Relaxed surfaces of Ca3Bi2O (Pbam)

Miller indices refer to the conventional cell with roughly a = 12.0 Å, b = 11.9 Å, c = 4.5 Å. A slab's termination, or an adsorbate's site, needn't be the most stable one. Unless it was free, the lattice is the bulk crystal's, which may come from another functional.

A (110) slab (16 Bi, 24 Ca and 8 O atoms), relaxed in r2SCAN+rVV10:
48
Lattice="4.5391 0 0 0 16.7286 0 0 0 31.5327" pbc="T T F"
Ca 0 0.079 7.546
O 2.27 0.399 8.016
Bi 0 13.727 8.288
Bi 0 4.617 8.419
Ca 2.27 2.431 8.885
Ca 2.27 11.542 9.15
Ca 2.27 15.692 9.849
Bi 0 9.053 9.939
Ca 2.27 6.483 10.173
Bi 0 1.344 10.882
O 2.27 12.01 11.259
Ca 0 12.683 11.39
Ca 0 4.423 11.693
O 2.27 5.045 11.867
Ca 2.27 10.284 12.575
Bi 0 15.575 12.586
Bi 0 7.887 12.686
Ca 2.27 1.174 13.415
Ca 2.27 5.684 13.947
Bi 0 11.79 14.606
Ca 2.27 14.547 14.667
Bi 0 3.3 14.771
O 2.27 16.7 15.258
Ca 0 8.746 15.737
Ca 0 0.122 15.795
O 2.27 8.897 16.274
Bi 0 5.569 16.762
Ca 2.27 11.05 16.865
Bi 0 13.807 16.927
Ca 2.27 3.184 17.586
Ca 2.27 7.695 18.117
Bi 0 0.981 18.846
Bi 0 10.021 18.947
Ca 2.27 15.312 18.957
O 2.27 3.823 19.666
Ca 0 4.445 19.84
Ca 0 12.914 20.142
O 2.27 13.587 20.274
Bi 0 7.524 20.651
Ca 2.27 2.385 21.36
Bi 0 16.543 21.593
Ca 2.27 9.904 21.683
Ca 2.27 14.055 22.382
Ca 2.27 6.438 22.647
Bi 0 4.251 23.114
Bi 0 11.869 23.245
O 2.27 8.469 23.517
Ca 0 8.789 23.987
